Relaxed structures from a DFT study of a Si dangling bond (backed by two Si and one O) near the interface of SiO2 on Si(001) (model 3)

They can include metastable forms and reference structures, such as a clean host or a free molecule. Learned potentials proposed many of the starting structures, and made any amorphous part.

A reaction's end (H6O69Si133), relaxed in HSE06:
208
Lattice="10.8886 0 0 0 10.8886 0 0.5359 0.1607 30.0152" pbc="T T T"
O 2.838 8.136 0.167
O 8.336 2.682 0.311
Si 1.433 1.423 0.395
Si 4.114 9.069 0.526
Si 4.391 4.12 0.646
Si 1.659 7.059 0.644
Si 7.255 1.546 0.809
Si 7.544 7.319 0.804
Si 9.171 9.1 0.766
Si 9.495 3.715 0.886
H 3.563 10.188 1.448
Si 2.828 5.399 1.897
Si 8.38 5.468 2.017
Si 5.67 8.106 1.991
Si 0.108 8.207 1.991
Si 0.188 2.532 2.128
Si 5.665 2.773 2.064
Si 8.322 10.837 2.121
Si 2.483 0.375 2.198
Si 1.478 4.078 3.345
Si 4.224 6.745 3.301
Si 4.209 1.448 3.396
Si 6.98 4.157 3.418
Si 9.725 6.797 3.406
Si 1.435 9.55 3.409
Si 6.845 9.578 3.421
Si 9.677 1.286 3.498
Si 8.306 2.73 4.748
Si 2.869 8.154 4.663
Si 8.276 8.173 4.707
Si 5.518 0.046 4.772
Si 2.849 2.788 4.758
Si 0.168 5.438 4.756
Si 5.566 5.462 4.754
Si 0.12 10.851 4.851
Si 1.498 1.38 6.111
Si 6.921 1.394 6.107
Si 4.213 4.118 6.128
Si 9.678 4.075 6.103
Si 1.528 6.815 6.085
Si 6.933 6.827 6.1
Si 4.177 9.525 6.083
Si 9.614 9.498 6.139
Si 8.301 5.441 7.436
Si 11.019 8.147 7.445
Si 0.133 2.722 7.476
Si 5.572 2.747 7.465
Si 2.862 5.475 7.483
Si 5.561 8.191 7.45
Si 2.836 10.89 7.453
Si 8.274 10.905 7.468
Si 4.2 1.377 8.79
Si 9.645 1.367 8.838
Si 1.501 4.085 8.818
Si 6.945 4.098 8.819
Si 4.219 6.836 8.843
Si 9.667 6.785 8.798
Si 1.467 9.529 8.806
Si 6.905 9.555 8.821
Si 8.285 8.155 10.118
Si 2.869 2.73 10.17
Si 8.284 2.736 10.198
Si 11.021 5.429 10.163
Si 5.594 5.459 10.177
Si 2.833 8.196 10.184
Si 5.539 10.936 10.163
Si 11.01 10.881 10.178
Si 1.512 1.357 11.514
Si 6.871 1.403 11.548
Si 4.241 4.092 11.533
Si 9.67 4.094 11.547
Si 1.495 6.777 11.519
Si 6.958 6.819 11.53
Si 9.618 9.498 11.489
Si 4.181 9.597 11.527
Si 10.952 8.093 12.826
Si 5.571 8.225 12.806
Si 8.207 10.842 12.802
Si 11.053 2.712 12.852
Si 2.904 5.454 12.884
Si 8.314 5.458 12.915
Si 2.841 10.931 12.947
Si 5.555 2.779 12.982
Si 9.593 1.316 14.054
Si 1.424 9.441 14.123
Si 1.555 4.058 14.213
Si 4.275 6.895 14.196
Si 6.877 9.525 14.245
Si 6.96 4.166 14.334
Si 9.652 6.797 14.321
Si 4.193 1.415 14.374
Si 10.871 10.755 15.374
Si 8.371 2.679 15.509
Si 2.809 8.177 15.509
Si 11.096 5.395 15.567
Si 5.756 5.764 15.643
Si 8.243 8.191 15.632
Si 3.032 2.978 15.744
Si 5.574 10.904 15.662
O 1.047 0.877 16.101
Si 10.101 3.653 16.754
Si 7.258 1.157 16.903
Si 4.204 4.633 16.851
Si 1.78 6.564 16.872
Si 3.999 9.632 16.877
Si 9.385 9.758 16.883
Si 0.809 2.015 17.226
O 2.323 2.61 17.23
Si 6.901 7.13 17.251
O 3.001 5.612 17.406
O 8.336 10.912 17.41
H 3.089 10.564 17.596
O 5.006 4.013 18.123
H 9.69 4.045 18.113
O 6.74 2.007 18.195
O 1.051 7.206 18.176
O 9.977 8.991 18.205
Si 5.368 8.538 18.377
O 11.18 1.245 18.549
Si 6.296 3.408 18.867
O 7.54 4.455 18.896
O 9.543 6.443 18.943
Si 10.602 7.679 18.931
Si 7.972 6.017 19.126
O 5.976 9.818 19.229
O 4.769 7.519 19.525
Si 10.904 1.242 20.134
O 5.823 3.117 20.366
O 11.034 8.133 20.42
O 9.316 1.176 20.496
O 4.658 0.783 20.745
O 0.649 2.601 20.695
O 7.711 6.302 20.717
Si 5.644 10.397 20.71
O 0.686 10.775 20.729
O 3.24 2.941 21.01
Si 4.565 7.667 21.13
Si 4.705 2.33 21.218
O 1.595 4.954 21.408
Si 10.923 9.435 21.369
O 7.031 10.881 21.353
O 3.044 7.25 21.474
O 4.91 9.203 21.529
Si 8.586 0.243 21.612
Si 1.775 3.336 21.575
O 9.344 9.705 21.62
O 5.529 6.7 21.981
Si 7.013 6.103 22.171
Si 2.333 6.069 22.315
O 6.955 4.549 22.637
O 5.202 2.506 22.749
O 0.773 9.163 22.768
O 8.739 0.946 23.047
O 1.525 2.82 23.08
O 3.472 5.253 23.121
O 1.339 6.698 23.411
O 7.742 6.935 23.355
Si 6.183 3.483 23.59
H 1.956 3.247 23.824
Si 0.669 8.064 23.942
O 10.032 7.741 24.273
O 7.195 2.548 24.427
Si 8.083 1.2 24.49
O 5.309 4.319 24.666
Si 3.909 5.109 24.657
Si 8.595 7.207 24.702
O 7.178 10.795 24.908
O 2.718 4.225 25.32
O 4.07 6.559 25.333
O 1.388 8.62 25.255
O 9.307 1.442 25.512
O 8.734 5.817 25.534
O 7.951 8.362 25.648
O 5.444 8.821 25.761
Si 6.89 9.554 25.915
H 2.839 10.593 25.883
O 0.747 2.685 26.168
Si 4.543 7.644 26.436
Si 2.142 9.425 26.432
Si 10.145 2.224 26.642
Si 2.023 3.563 26.62
O 9.348 3.6 26.99
Si 8.972 5.181 27.004
O 3.24 8.379 27.056
O 3.123 2.614 27.316
O 5.311 4.116 27.447
O 6.961 10.209 27.405
O 1.068 9.927 27.532
O 1.622 4.765 27.61
O 5.382 6.808 27.554
O 10.186 6.012 27.713
O 5.34 1.42 27.815
O 7.6 5.363 27.833
O 10.331 1.157 27.851
Si 4.544 2.809 28.047
Si 6.02 5.422 28.114
Si 6.179 0.215 28.499
Si 0.57 5.5 28.584
Si 11.026 10.755 28.567
O 9.929 9.733 29.206
O 1.376 6.685 29.336
O 5.166 10.087 29.276
H 7.74 7.257 29.397
O 7.208 0.903 29.523
O 4.354 3.153 29.615
O 10.882 4.436 29.633
O 5.762 5.353 29.721
O 0.979 0.352 29.846

A reaction's end (H6O69Si133), relaxed in r2SCAN:
208
Lattice="10.8886 0 0 0 10.8886 0 0.5359 0.1607 30.0152" pbc="T T T"
O 2.829 8.14 0.132
O 8.336 2.679 0.276
Si 1.419 1.415 0.393
Si 4.111 9.068 0.492
Si 4.382 4.118 0.634
Si 1.649 7.066 0.619
Si 9.159 9.096 0.741
Si 7.253 1.547 0.787
Si 7.531 7.32 0.769
Si 9.49 3.72 0.856
H 3.559 10.192 1.415
Si 2.815 5.399 1.874
Si 5.666 2.776 2.048
Si 8.374 5.472 1.987
Si 5.662 8.109 1.964
Si 0.103 8.214 1.971
Si 0.181 2.544 2.11
Si 8.319 10.837 2.101
Si 2.497 0.376 2.181
Si 1.473 4.081 3.334
Si 4.218 6.745 3.279
Si 4.213 1.451 3.383
Si 6.981 4.16 3.402
Si 9.72 6.799 3.387
Si 1.436 9.555 3.389
Si 6.841 9.578 3.403
Si 9.676 1.288 3.481
Si 2.866 8.155 4.648
Si 8.306 2.732 4.737
Si 2.848 2.789 4.746
Si 0.162 5.441 4.745
Si 5.563 5.464 4.738
Si 8.273 8.174 4.695
Si 5.52 0.046 4.762
Si 0.121 10.855 4.837
Si 1.498 1.381 6.104
Si 6.922 1.395 6.101
Si 4.214 4.12 6.119
Si 9.676 4.076 6.097
Si 1.525 6.817 6.077
Si 6.931 6.828 6.091
Si 4.176 9.525 6.074
Si 9.616 9.5 6.13
Si 8.299 5.442 7.434
Si 11.019 8.149 7.443
Si 5.56 8.191 7.446
Si 0.134 2.723 7.474
Si 5.572 2.748 7.463
Si 2.862 5.476 7.478
Si 2.837 10.891 7.45
Si 8.276 10.906 7.465
Si 4.201 1.378 8.792
Si 9.648 1.368 8.839
Si 1.502 4.085 8.819
Si 6.945 4.099 8.821
Si 4.221 6.836 8.843
Si 9.668 6.786 8.8
Si 1.469 9.531 8.809
Si 6.906 9.555 8.821
Si 8.286 8.155 10.125
Si 2.87 2.731 10.178
Si 8.287 2.738 10.204
Si 11.022 5.428 10.168
Si 5.594 5.46 10.184
Si 2.836 8.197 10.189
Si 5.54 10.936 10.167
Si 11.012 10.883 10.187
Si 1.513 1.359 11.528
Si 4.242 4.093 11.546
Si 1.497 6.777 11.525
Si 6.961 6.819 11.542
Si 9.619 9.498 11.5
Si 4.185 9.596 11.538
Si 6.873 1.403 11.554
Si 9.674 4.093 11.559
Si 10.955 8.09 12.837
Si 5.576 8.226 12.824
Si 8.209 10.847 12.816
Si 11.056 2.712 12.874
Si 2.903 5.455 12.9
Si 8.319 5.458 12.933
Si 5.561 2.779 12.995
Si 2.845 10.931 12.962
Si 9.591 1.315 14.078
Si 1.425 9.437 14.136
Si 1.56 4.061 14.24
Si 4.276 6.895 14.213
Si 9.662 6.796 14.342
Si 6.884 9.529 14.264
Si 4.2 1.417 14.392
Si 6.966 4.163 14.356
Si 10.881 10.755 15.394
Si 8.375 2.679 15.545
Si 2.809 8.178 15.529
Si 11.099 5.394 15.606
Si 5.761 5.764 15.661
Si 8.264 8.202 15.651
Si 5.579 10.907 15.685
Si 3.047 2.981 15.769
O 1.07 0.894 16.085
Si 10.11 3.647 16.797
Si 7.261 1.154 16.938
Si 4.214 4.638 16.879
Si 1.786 6.569 16.904
Si 3.997 9.635 16.895
Si 9.404 9.765 16.921
Si 0.824 2.006 17.239
O 2.339 2.607 17.26
Si 6.912 7.136 17.258
O 3.01 5.616 17.441
O 8.344 10.913 17.451
H 3.092 10.568 17.624
O 6.74 1.995 18.237
O 5.006 4.012 18.157
H 9.713 4.018 18.168
O 1.07 7.217 18.216
O 9.985 9.001 18.253
Si 5.376 8.539 18.384
O 11.2 1.19 18.541
Si 6.304 3.408 18.895
O 7.551 4.455 18.907
O 9.553 6.437 18.954
Si 10.61 7.677 18.965
Si 7.976 6.022 19.132
O 5.988 9.819 19.239
O 4.769 7.514 19.527
Si 10.913 1.217 20.127
O 5.841 3.127 20.401
O 9.321 1.155 20.477
O 11.029 8.112 20.466
O 0.657 2.589 20.668
O 7.705 6.316 20.721
Si 5.647 10.398 20.72
O 4.663 0.787 20.753
O 0.694 10.76 20.75
O 3.247 2.947 21.009
Si 4.555 7.664 21.132
Si 4.711 2.335 21.235
O 1.587 4.954 21.383
Si 10.928 9.427 21.405
O 7.032 10.883 21.372
O 3.028 7.258 21.472
O 4.91 9.199 21.535
Si 8.591 0.248 21.617
Si 1.772 3.335 21.558
O 9.349 9.707 21.662
O 5.507 6.68 21.982
Si 7 6.102 22.171
Si 2.324 6.061 22.303
O 6.967 4.545 22.637
O 5.197 2.507 22.773
O 0.787 9.158 22.802
O 8.747 0.992 23.035
O 1.508 2.824 23.065
O 3.47 5.239 23.101
O 1.334 6.673 23.415
O 7.711 6.951 23.354
Si 6.188 3.49 23.603
H 1.956 3.242 23.808
Si 0.665 8.038 23.957
O 10.021 7.719 24.26
Si 8.086 1.206 24.485
O 7.195 2.557 24.453
Si 3.906 5.118 24.643
O 5.321 4.35 24.667
Si 8.579 7.198 24.697
O 7.186 10.785 24.871
O 2.723 4.219 25.303
O 4.045 6.576 25.315
O 1.369 8.568 25.292
O 9.308 1.423 25.519
O 8.705 5.796 25.515
O 7.953 8.353 25.657
O 5.44 8.829 25.733
H 2.817 10.574 25.839
Si 6.892 9.554 25.894
O 0.741 2.689 26.151
Si 4.541 7.654 26.419
Si 2.138 9.417 26.432
Si 10.143 2.223 26.64
Si 2.02 3.564 26.605
O 9.339 3.595 26.986
Si 8.959 5.175 26.991
O 3.252 8.393 27.066
O 3.111 2.606 27.306
O 5.291 4.125 27.429
O 6.971 10.217 27.38
O 5.391 6.818 27.531
O 1.079 9.941 27.537
O 1.626 4.778 27.587
O 10.178 6.02 27.68
O 5.343 1.425 27.782
O 7.595 5.353 27.834
O 10.337 1.172 27.863
Si 4.537 2.808 28.029
Si 6.011 5.427 28.1
Si 6.178 0.217 28.471
Si 0.564 5.511 28.555
Si 11.021 10.757 28.567
O 9.913 9.73 29.178
O 5.156 10.084 29.235
O 1.36 6.705 29.306
H 7.724 7.268 29.36
O 7.206 0.9 29.502
O 4.356 3.14 29.603
O 10.876 4.436 29.597
O 5.745 5.362 29.707
O 0.958 0.336 29.867

A reaction's end (H6O69Si133), relaxed in r2SCAN:
208
Lattice="10.8886 0 0 0 10.8886 0 0.5359 0.1607 30.0152" pbc="T T T"
O 2.808 8.207 0.176
O 8.323 2.693 0.25
Si 1.449 1.367 0.367
Si 4.381 4.128 0.63
Si 1.658 7.112 0.617
Si 9.236 3.945 0.727
Si 9.136 9.114 0.732
Si 3.891 9.369 0.663
Si 7.235 1.549 0.788
Si 7.394 7.456 0.754
H 10.113 3.405 1.873
Si 2.834 5.427 1.866
Si 2.749 0.112 1.955
Si 5.649 2.764 2.044
Si 8.214 5.609 1.976
Si 0.084 8.217 1.964
Si 5.548 8.261 1.964
Si 8.325 10.852 2.1
Si 0.448 2.307 2.256
Si 4.227 1.359 3.326
Si 4.237 6.77 3.277
Si 1.472 9.568 3.34
Si 1.564 4.064 3.353
Si 6.965 4.15 3.391
Si 9.727 6.778 3.36
Si 6.869 9.568 3.421
Si 9.686 1.254 3.506
Si 2.859 8.147 4.636
Si 2.916 2.723 4.731
Si 8.328 2.741 4.725
Si 0.175 5.405 4.717
Si 5.568 5.465 4.733
Si 8.299 8.153 4.693
Si 5.552 0.036 4.766
Si 0.165 10.818 4.83
Si 1.522 1.364 6.096
Si 6.945 1.394 6.094
Si 4.244 4.091 6.108
Si 9.695 4.068 6.095
Si 1.53 6.798 6.057
Si 6.946 6.816 6.087
Si 4.187 9.512 6.061
Si 9.644 9.478 6.124
Si 8.315 5.434 7.431
Si 0.149 8.127 7.441
Si 5.569 8.18 7.437
Si 2.857 10.876 7.447
Si 0.154 2.707 7.463
Si 5.601 2.74 7.465
Si 2.871 5.45 7.455
Si 8.299 10.893 7.451
Si 4.221 1.366 8.785
Si 9.667 1.351 8.831
Si 1.517 4.071 8.811
Si 6.969 4.089 8.824
Si 4.231 6.814 8.826
Si 9.683 6.774 8.8
Si 1.489 9.513 8.804
Si 6.921 9.544 8.808
Si 8.298 8.146 10.119
Si 2.887 2.717 10.171
Si 8.309 2.722 10.2
Si 5.608 5.448 10.178
Si 11.038 5.413 10.164
Si 2.854 8.177 10.181
Si 5.558 10.922 10.161
Si 11.03 10.866 10.18
Si 1.529 1.345 11.521
Si 4.256 4.081 11.54
Si 1.512 6.763 11.522
Si 6.973 6.809 11.537
Si 9.633 9.487 11.494
Si 4.201 9.581 11.53
Si 6.889 1.39 11.55
Si 9.691 4.079 11.557
Si 10.967 8.079 12.832
Si 5.59 8.214 12.822
Si 8.224 10.834 12.813
Si 11.072 2.699 12.871
Si 2.918 5.442 12.897
Si 8.332 5.446 12.926
Si 5.574 2.767 12.991
Si 2.86 10.917 12.955
Si 9.605 1.304 14.075
Si 1.437 9.426 14.131
Si 1.574 4.048 14.238
Si 4.289 6.884 14.212
Si 9.672 6.785 14.338
Si 6.897 9.518 14.263
Si 4.212 1.405 14.388
Si 6.978 4.153 14.351
Si 10.892 10.742 15.391
Si 8.387 2.668 15.54
Si 2.819 8.167 15.526
Si 11.111 5.384 15.599
Si 5.772 5.752 15.66
Si 8.273 8.188 15.651
Si 5.59 10.896 15.683
Si 3.057 2.967 15.769
O 1.077 0.88 16.091
Si 10.12 3.639 16.791
Si 7.274 1.144 16.935
Si 4.225 4.624 16.878
Si 1.797 6.557 16.902
Si 4.006 9.626 16.892
Si 9.413 9.753 16.916
Si 0.83 1.997 17.239
O 2.346 2.594 17.26
Si 6.919 7.126 17.262
O 3.021 5.604 17.438
O 8.355 10.902 17.447
H 3.097 10.558 17.617
O 6.756 1.989 18.235
O 5.02 4.003 18.156
H 9.722 4.013 18.161
O 1.078 7.202 18.215
O 9.997 8.99 18.248
Si 5.381 8.53 18.384
O 11.192 1.19 18.542
Si 6.318 3.4 18.895
O 7.564 4.448 18.913
O 9.561 6.431 18.963
Si 10.62 7.669 18.965
Si 7.984 6.016 19.139
O 5.994 9.813 19.237
O 4.774 7.509 19.53
Si 10.915 1.218 20.13
O 5.854 3.119 20.401
O 9.326 1.163 20.498
O 11.041 8.11 20.464
O 4.666 0.785 20.745
O 0.668 2.589 20.663
O 7.708 6.311 20.729
Si 5.651 10.396 20.716
O 0.698 10.759 20.747
O 3.256 2.951 21.003
Si 4.557 7.665 21.135
Si 4.717 2.332 21.231
O 1.593 4.955 21.375
Si 10.931 9.425 21.401
O 7.034 10.882 21.369
O 3.029 7.263 21.476
O 4.912 9.2 21.534
Si 8.592 0.242 21.626
Si 1.781 3.337 21.553
O 9.351 9.701 21.652
O 5.509 6.684 21.988
Si 7.002 6.104 22.18
Si 2.319 6.066 22.301
O 6.963 4.548 22.649
O 5.2 2.502 22.77
O 0.785 9.162 22.802
O 8.737 0.962 23.057
O 1.516 2.826 23.06
O 3.463 5.248 23.106
O 1.312 6.672 23.402
O 7.715 6.955 23.364
Si 6.183 3.487 23.606
H 1.951 3.253 23.805
Si 0.663 8.042 23.956
O 10.017 7.744 24.278
Si 8.078 1.202 24.505
O 7.192 2.556 24.456
Si 3.898 5.119 24.647
O 5.305 4.338 24.67
Si 8.576 7.213 24.709
O 7.177 10.793 24.923
O 2.702 4.234 25.305
O 4.04 6.57 25.329
O 1.388 8.56 25.284
O 9.305 1.434 25.529
O 8.716 5.806 25.522
O 7.941 8.356 25.677
O 5.427 8.823 25.724
H 2.826 10.569 25.848
Si 6.871 9.55 25.928
O 0.748 2.678 26.151
Si 4.54 7.651 26.429
Si 2.144 9.41 26.433
Si 10.15 2.223 26.647
Si 2.025 3.554 26.606
O 9.361 3.605 27.003
Si 8.974 5.184 26.994
O 3.249 8.386 27.078
O 3.135 2.605 27.283
O 5.307 4.14 27.428
O 6.908 10.178 27.429
O 5.41 6.821 27.529
O 1.067 9.934 27.522
O 1.625 4.744 27.617
O 10.194 6.025 27.691
O 5.374 1.454 27.784
O 10.342 1.175 27.872
O 7.619 5.357 27.853
Si 4.551 2.822 28.022
Si 6.029 5.436 28.106
Si 6.142 0.221 28.512
Si 0.588 5.532 28.559
Si 11.017 10.747 28.561
O 9.9 9.726 29.164
O 1.395 6.719 29.293
H 7.659 7.33 29.343
O 5.09 10.187 29.325
O 7.226 0.898 29.499
O 4.338 3.166 29.592
O 10.884 4.479 29.645
O 5.776 5.355 29.714
O 0.954 0.305 29.868

A reaction's end (H6O69Si133), relaxed in r2SCAN:
208
Lattice="10.8886 0 0 0 10.8886 0 0.5359 0.1607 30.0152" pbc="T T T"
O 7.961 2.858 0.05
O 2.788 8.137 0.145
Si 4.309 4.077 0.634
Si 1.631 7.069 0.642
Si 3.935 9.231 0.614
Si 1.434 1.2 0.708
Si 7.145 1.581 0.729
Si 9.273 3.656 0.666
Si 7.59 7.411 0.748
Si 9.289 9.208 0.809
Si 10.447 1.933 1.665
Si 2.845 5.446 1.887
Si 5.65 8.196 1.904
Si 8.39 5.476 1.952
Si 2.87 10.809 2.019
Si 8.338 0.052 2.087
Si 5.601 2.747 2.058
Si 0.126 8.197 2.05
H 0.61 3.415 2.609
Si 4.274 6.795 3.268
Si 4.203 1.359 3.351
Si 1.573 4.229 3.448
Si 6.973 4.159 3.362
Si 9.724 6.771 3.408
Si 1.492 9.53 3.417
Si 6.852 9.603 3.38
Si 9.608 1.268 3.651
Si 2.857 2.728 4.722
Si 5.577 5.469 4.721
Si 2.898 8.148 4.693
Si 8.279 8.184 4.678
Si 5.547 0.049 4.778
Si 8.288 2.797 4.797
Si 0.176 5.495 4.83
Si 0.172 10.835 4.857
Si 1.505 1.384 6.131
Si 6.926 1.407 6.128
Si 4.226 4.096 6.087
Si 9.691 4.106 6.146
Si 1.553 6.846 6.141
Si 6.94 6.836 6.085
Si 4.203 9.533 6.099
Si 9.637 9.488 6.129
Si 0.14 2.724 7.498
Si 5.574 2.758 7.479
Si 2.884 5.45 7.481
Si 8.305 5.472 7.457
Si 0.144 8.169 7.482
Si 5.577 8.188 7.46
Si 2.853 10.896 7.471
Si 8.297 10.905 7.464
Si 4.21 1.386 8.811
Si 1.517 4.083 8.835
Si 6.953 4.111 8.832
Si 4.235 6.824 8.847
Si 9.679 6.8 8.827
Si 1.483 9.547 8.837
Si 6.925 9.557 8.827
Si 9.655 1.364 8.854
Si 8.298 8.166 10.147
Si 2.878 2.732 10.199
Si 8.294 2.742 10.21
Si 11.035 5.429 10.18
Si 5.606 5.463 10.202
Si 2.849 8.191 10.194
Si 5.555 10.937 10.172
Si 11.024 10.892 10.21
Si 1.523 1.364 11.55
Si 1.509 6.778 11.536
Si 9.631 9.506 11.519
Si 4.198 9.594 11.542
Si 6.881 1.407 11.562
Si 4.252 4.097 11.561
Si 9.685 4.093 11.568
Si 6.972 6.824 11.556
Si 10.966 8.091 12.847
Si 5.585 8.228 12.835
Si 8.216 10.853 12.827
Si 11.064 2.717 12.89
Si 2.912 5.457 12.914
Si 8.33 5.459 12.941
Si 5.569 2.78 13.006
Si 2.858 10.929 12.97
Si 9.598 1.319 14.088
Si 1.438 9.435 14.143
Si 4.285 6.898 14.224
Si 1.569 4.063 14.254
Si 9.672 6.797 14.349
Si 6.892 9.532 14.272
Si 4.208 1.417 14.401
Si 6.975 4.164 14.363
Si 10.89 10.755 15.394
Si 2.82 8.18 15.54
Si 8.383 2.683 15.555
Si 11.107 5.398 15.614
Si 5.768 5.761 15.667
Si 8.273 8.204 15.654
Si 5.587 10.909 15.693
Si 3.052 2.976 15.783
O 1.08 0.899 16.079
Si 10.118 3.651 16.805
Si 7.271 1.154 16.942
Si 4.223 4.634 16.889
Si 1.798 6.568 16.91
Si 4.007 9.639 16.906
Si 9.413 9.767 16.921
Si 0.824 2.003 17.238
O 2.34 2.601 17.274
Si 6.92 7.136 17.258
O 3.019 5.614 17.449
O 8.353 10.912 17.453
H 3.099 10.569 17.636
O 6.751 1.994 18.242
O 5.016 4.011 18.168
H 9.726 4.016 18.179
O 1.08 7.216 18.22
O 9.993 8.997 18.251
Si 5.39 8.539 18.386
O 11.17 1.173 18.52
Si 6.316 3.406 18.9
O 7.561 4.455 18.909
O 9.559 6.431 18.947
Si 10.614 7.672 18.96
Si 7.982 6.022 19.132
O 6.011 9.812 19.244
O 4.782 7.511 19.525
Si 10.909 1.21 20.112
O 5.861 3.122 20.408
O 9.325 1.165 20.502
O 11.026 8.102 20.462
O 0.676 2.581 20.622
O 4.678 0.78 20.75
O 7.712 6.322 20.721
Si 5.663 10.392 20.724
O 0.695 10.753 20.727
O 3.264 2.929 20.993
Si 4.562 7.662 21.129
Si 4.727 2.326 21.233
O 1.619 4.944 21.3
Si 10.93 9.424 21.39
O 7.039 10.882 21.385
Si 1.785 3.33 21.515
O 3.031 7.266 21.459
O 4.922 9.194 21.537
Si 8.597 0.247 21.636
O 9.354 9.706 21.658
O 5.507 6.672 21.979
Si 7.006 6.108 22.172
Si 2.315 6.05 22.25
O 6.979 4.551 22.64
O 5.205 2.507 22.772
O 0.794 9.154 22.782
O 1.492 2.846 23.025
O 8.744 0.97 23.066
O 3.452 5.244 23.078
O 1.258 6.627 23.316
O 7.71 6.97 23.352
Si 6.192 3.497 23.6
H 1.936 3.26 23.772
Si 0.662 8.004 23.906
O 10.018 7.743 24.264
Si 8.07 1.204 24.508
O 7.197 2.567 24.456
Si 3.896 5.125 24.618
O 5.314 4.362 24.651
Si 8.573 7.225 24.697
O 7.149 10.802 24.904
O 1.453 8.467 25.21
O 2.715 4.227 25.279
O 4.023 6.574 25.302
O 8.692 5.826 25.518
O 9.282 1.414 25.555
O 7.953 8.38 25.658
O 5.431 8.793 25.705
H 2.876 10.519 25.689
Si 6.859 9.55 25.903
O 0.708 2.741 26.079
Si 2.169 9.397 26.316
Si 4.525 7.639 26.416
Si 10.136 2.262 26.625
Si 1.991 3.588 26.57
O 9.315 3.622 26.967
Si 8.925 5.197 26.992
O 3.246 8.405 27.053
O 3.051 2.608 27.29
O 1.025 9.971 27.303
O 5.249 4.101 27.435
O 6.879 10.178 27.404
O 5.35 6.791 27.534
O 1.594 4.799 27.56
O 10.136 6.033 27.711
O 5.295 1.423 27.803
O 7.554 5.356 27.826
O 10.405 1.263 27.879
Si 4.472 2.796 28.025
Si 5.972 5.402 28.105
Si 6.075 0.176 28.493
Si 11.289 10.909 28.46
Si 0.529 5.494 28.556
O 1.675 0.626 29.273
H 7.802 7.314 29.339
O 5.022 10.108 29.263
O 1.313 6.654 29.366
O 10.336 9.967 29.371
O 7.135 0.796 29.536
O 10.839 4.349 29.538
O 4.21 3.118 29.6
O 5.705 5.297 29.707
